Relaxed crystal structures

Ni3SiB (C2/m), relaxed in r2SCAN:
{"group": "C2/m", "cell": {"a": 11.554, "b": 2.818, "c": 6.052, "beta": 95.5}, "sites": [["Ni", "4i", 0.0532, 0, 0.2063], ["Ni", "4i", 0.2543, 0, 0.8018], ["Ni", "4i", 0.3941, 0, 0.4473], ["Si", "4i", 0.4009, 0, 0.0806], ["B", "4i", 0.2089, 0, 0.4395]]}

Rh4B (P4/mbm), no spin, relaxed in r2SCAN:
{"group": "P4/mbm", "cell": {"a": 5.633, "c": 4.133}, "sites": [["Rh", "2a", 0, 0, 0], ["Rh", "4h", 0.1946, 0.6946, 0.5], ["Rh", "2d", 0, 0.5, 0], ["B", "2b", 0, 0, 0.5]]}

Rh3Sn (Pm-3m), no spin, relaxed in r2SCAN:
{"group": "Pm-3m", "cell": {"a": 3.924}, "sites": [["Sn", "1a", 0, 0, 0], ["Rh", "3c", 0, 0.5, 0.5]]}

Rh3BSb (P-1), relaxed in r2SCAN:
{"group": "P-1", "cell": {"a": 3.916, "b": 4.027, "c": 9.15, "alpha": 102.32, "beta": 95.94, "gamma": 90.45}, "sites": [["Rh", "2i", 0.1592, 0.4504, 0.1403], ["Rh", "2i", 0.2224, 0.0789, 0.3883], ["Rh", "2i", 0.3388, 0.0429, 0.8555], ["B", "2i", 0.1515, 0.8883, 0.0523], ["Sb", "2i", 0.2839, 0.4509, 0.6535]]}

Rh3BSb (P63/mmc), relaxed in r2SCAN:
{"group": "P6_3/mmc", "cell": {"a": 5.56, "c": 10.491}, "sites": [["Rh", "12k", 0.1661, 0.3322, 0.1152], ["B", "2b", 0, 0, 0.25], ["B", "2c", "1/3", "2/3", 0.25], ["Sb", "4f", "1/3", "2/3", 0.6068]]}

Rh3BSb (P63/m), relaxed in r2SCAN:
{"group": "P6_3/m", "cell": {"a": 5.541, "c": 10.788}, "sites": [["Rh", "12i", 0.1978, 0.331, 0.1188], ["B", "2a", 0, 0, 0.25], ["B", "2c", "1/3", "2/3", 0.25], ["Sb", "4f", "1/3", "2/3", 0.5891]]}

Rh3SnB (I4/mcm), relaxed in r2SCAN:
{"group": "I4/mcm", "cell": {"a": 5.73, "c": 8.48}, "sites": [["Rh", "4a", 0, 0, 0.25], ["Rh", "8h", 0.1929, 0.6929, 0], ["Sn", "4b", 0, 0.5, 0.25], ["B", "4c", 0, 0, 0]]}
